Relaxed structures: I-42d AgInS2(110) on Fm-3m PbTe(110)

2 cells of AgInS2(110) on 3 of PbTe(110), with [1-10] along [1-1-2]; the film is strained by +0.4% and −4.1% in the plane and +1.8% along its normal. The learned potential PET-MAD placed the film on the substrate, for up to three pairs of terminations. DFT then relaxed up to 6 Å on each side of the interface, with the rest of the substrate held and the rest of the film rigid, and the same atoms of each slab alone.

The interface (22 Ag, 22 In, 30 Pb, 44 S and 30 Te atoms), relaxed in r2SCAN+rVV10:
148
Lattice="4.6017 6.5078 0 -9.2034 6.5078 0 0 0 60.48" pbc="T T F"
Te -6.905 6.439 7.679
Te -2.303 6.439 7.679
Te 2.298 6.439 7.679
Pb -2.302 3.416 7.856
Pb 2.299 3.416 7.856
Pb -2.302 9.924 7.856
Pb -4.602 6.506 9.787
Pb 0 6.506 9.787
Pb 4.601 6.506 9.787
Te -0.003 3.228 9.909
Te -4.604 9.736 9.909
Te -0.003 9.736 9.909
Pb -2.301 3.254 12.32
Pb 2.301 3.254 12.32
Te -6.902 6.508 12.32
Te -2.301 6.508 12.32
Te 2.301 6.508 12.32
Pb -2.301 9.762 12.32
Pb 0 0 14.621
Te -4.602 3.254 14.621
Te 0 3.254 14.621
Pb -4.602 6.508 14.621
Pb 0 6.508 14.621
Te -4.602 9.762 14.621
Pb -2.301 3.254 16.922
Pb 2.301 3.254 16.922
Te -6.902 6.508 16.922
Te -2.301 6.508 16.922
Te 2.301 6.508 16.922
Pb -2.301 9.762 16.922
Pb 0 0 19.223
Te -4.602 3.254 19.223
Te 0 3.254 19.223
Pb -4.602 6.508 19.223
Pb 0 6.508 19.223
Te -4.602 9.762 19.223
Pb -2.301 3.254 21.524
Pb 2.301 3.254 21.524
Te -6.902 6.508 21.524
Te -2.301 6.508 21.524
Te 2.301 6.508 21.524
Pb -2.301 9.762 21.524
Pb 0 0 23.825
Te -4.602 3.254 23.825
Te 0 3.254 23.825
Pb -4.602 6.508 23.825
Pb 0 6.508 23.825
Te -4.602 9.762 23.825
Pb -2.396 3.185 26.147
Pb 2.207 3.217 26.094
Te -6.84 6.556 26.061
Te -2.265 6.536 26.326
Te 2.16 6.464 26.307
Pb -2.274 9.783 26.282
Te -4.545 3.282 28.195
Pb -4.598 12.952 28.298
Te -0.266 3.348 28.427
Pb -4.542 6.382 28.409
Pb -0.193 6.559 28.631
Te -4.353 9.81 28.707
S -2.631 6.607 30.673
S 3.946 6.58 30.98
In -2.962 9.053 31.065
In -0.475 2.5 31.162
S 1.933 3.035 31.238
S -0.622 9.801 31.363
Ag 1.954 5.428 31.801
Ag -4.641 5.715 31.802
S -1.763 3.317 33.129
Ag -2.03 5.891 33.056
Ag -4.291 12.212 33.12
S -4.002 9.681 33.247
In 0.519 8.952 33.33
S -6.406 6.44 33.394
S 0.449 6.488 33.423
In -6.334 8.912 33.392
Ag -0.798 2.476 35.307
S 1.662 3.202 35.393
In -5.263 5.644 35.427
In 1.653 5.658 35.426
S -2.915 6.396 35.417
S 3.99 6.439 35.423
Ag -2.987 8.925 35.422
S -0.581 9.706 35.41
In -1.795 5.687 37.518
S -6.361 6.451 37.469
S 0.541 6.451 37.469
Ag -6.449 8.978 37.526
Ag 0.454 8.978 37.526
In -4.096 12.194 37.518
S -1.736 3.228 37.569
S -4.036 9.736 37.569
In -0.647 2.433 39.634
Ag -5.293 5.725 39.635
Ag 1.61 5.725 39.635
S -2.883 6.482 39.584
S 4.02 6.482 39.584
In -2.948 8.941 39.634
S 1.689 3.199 39.686
S -0.611 9.707 39.686
S -1.759 3.197 41.698
In -6.396 8.941 41.747
In 0.506 8.941 41.747
S -4.06 9.705 41.698
Ag -1.847 5.724 41.755
S -6.337 6.482 41.798
S 0.565 6.482 41.798
Ag -4.148 12.232 41.755
S 1.719 3.228 43.813
S -0.582 9.736 43.813
Ag -0.691 2.471 43.864
In -5.248 5.687 43.864
In 1.654 5.687 43.864
S -2.912 6.453 43.916
S 3.99 6.453 43.916
Ag -2.992 8.979 43.864
S -6.361 6.451 45.927
S 0.541 6.451 45.927
S -1.736 3.228 46.027
In -1.795 5.687 45.976
Ag -6.449 8.978 45.984
Ag 0.454 8.978 45.984
S -4.037 9.736 46.027
In -4.096 12.194 45.976
Ag -5.247 5.707 48.05
Ag 1.655 5.707 48.05
In -0.623 2.445 48.072
S -2.834 6.485 48.092
S 4.068 6.485 48.092
In -2.924 8.953 48.072
S 1.717 3.171 48.152
S -0.583 9.678 48.152
S -1.827 3.326 50.038
S -4.128 9.833 50.038
S -6.41 6.36 50.211
S 0.493 6.36 50.211
In -6.373 8.814 50.2
In 0.53 8.814 50.2
Ag -2.069 5.883 50.501
Ag -4.369 12.391 50.501
Ag -0.439 2.119 51.658
Ag -2.74 8.627 51.658
In -4.753 5.484 51.781
In 2.149 5.484 51.781
S 1.815 3.133 52.271
S -0.486 9.641 52.271
S -2.878 6.48 52.8
S 4.024 6.48 52.8

The strained slab of I-42d AgInS2(110) alone (22 Ag, 22 In and 44 S atoms), relaxed in r2SCAN+rVV10:
88
Lattice="4.6017 6.5078 0 -9.2034 6.5078 0 0 0 35.84" pbc="T T F"
S -2.918 6.466 6.863
S 3.98 6.462 6.863
S 1.799 3.156 7.404
S -0.502 9.673 7.407
In -0.314 2.057 7.883
In -2.612 8.569 7.883
Ag -4.883 5.623 8.015
Ag 2.015 5.611 8.012
Ag -2.073 5.875 9.142
Ag -4.377 12.379 9.142
S -1.684 3.32 9.469
In -6.294 8.97 9.482
In 0.61 8.973 9.481
S -3.987 9.826 9.47
S -6.496 6.508 9.629
S 0.41 6.511 9.627
S 1.726 3.224 11.529
S -0.574 9.731 11.529
Ag -0.68 2.414 11.633
In -5.27 5.672 11.605
In 1.633 5.673 11.605
S -2.909 6.396 11.57
S 3.993 6.396 11.57
Ag -2.98 8.921 11.634
S -6.382 6.465 13.647
S 0.52 6.465 13.647
S -1.757 3.242 13.747
In -1.816 5.7 13.696
Ag -6.47 8.992 13.704
Ag 0.433 8.992 13.704
S -4.058 9.75 13.747
In -4.117 12.208 13.696
In -0.668 2.447 15.812
Ag -5.314 5.739 15.813
Ag 1.589 5.739 15.813
S -2.904 6.496 15.762
S 3.999 6.496 15.762
In -2.969 8.954 15.812
S 1.668 3.213 15.864
S -0.633 9.721 15.864
S -1.78 3.211 17.876
Ag -1.868 5.738 17.933
In -6.418 8.954 17.925
In 0.485 8.954 17.925
S -4.081 9.719 17.876
Ag -4.169 12.245 17.933
S -6.359 6.496 17.976
S 0.544 6.496 17.976
Ag -0.712 2.485 20.042
S 1.698 3.242 19.991
In -5.27 5.701 20.042
In 1.633 5.701 20.042
Ag -3.013 8.993 20.042
S -0.603 9.75 19.991
S -2.933 6.467 20.094
S 3.969 6.467 20.094
S -6.382 6.465 22.105
S 0.52 6.465 22.105
S -1.757 3.242 22.205
In -1.816 5.7 22.154
Ag -6.47 8.992 22.162
Ag 0.433 8.992 22.162
S -4.058 9.75 22.205
In -4.117 12.208 22.154
Ag -5.268 5.72 24.228
Ag 1.634 5.72 24.228
In -0.644 2.459 24.25
S 1.696 3.184 24.33
S -2.855 6.499 24.27
S 4.047 6.499 24.27
In -2.945 8.967 24.25
S -0.605 9.692 24.33
S -1.848 3.34 26.216
S -4.149 9.847 26.216
S -6.431 6.374 26.389
S 0.472 6.374 26.389
In -6.394 8.828 26.378
In 0.509 8.828 26.378
Ag -2.09 5.897 26.679
Ag -4.391 12.405 26.679
Ag -0.46 2.133 27.836
Ag -2.761 8.64 27.836
In -4.774 5.498 27.959
In 2.128 5.498 27.959
S 1.794 3.147 28.449
S -0.507 9.654 28.449
S -2.9 6.494 28.978
S 4.003 6.494 28.978
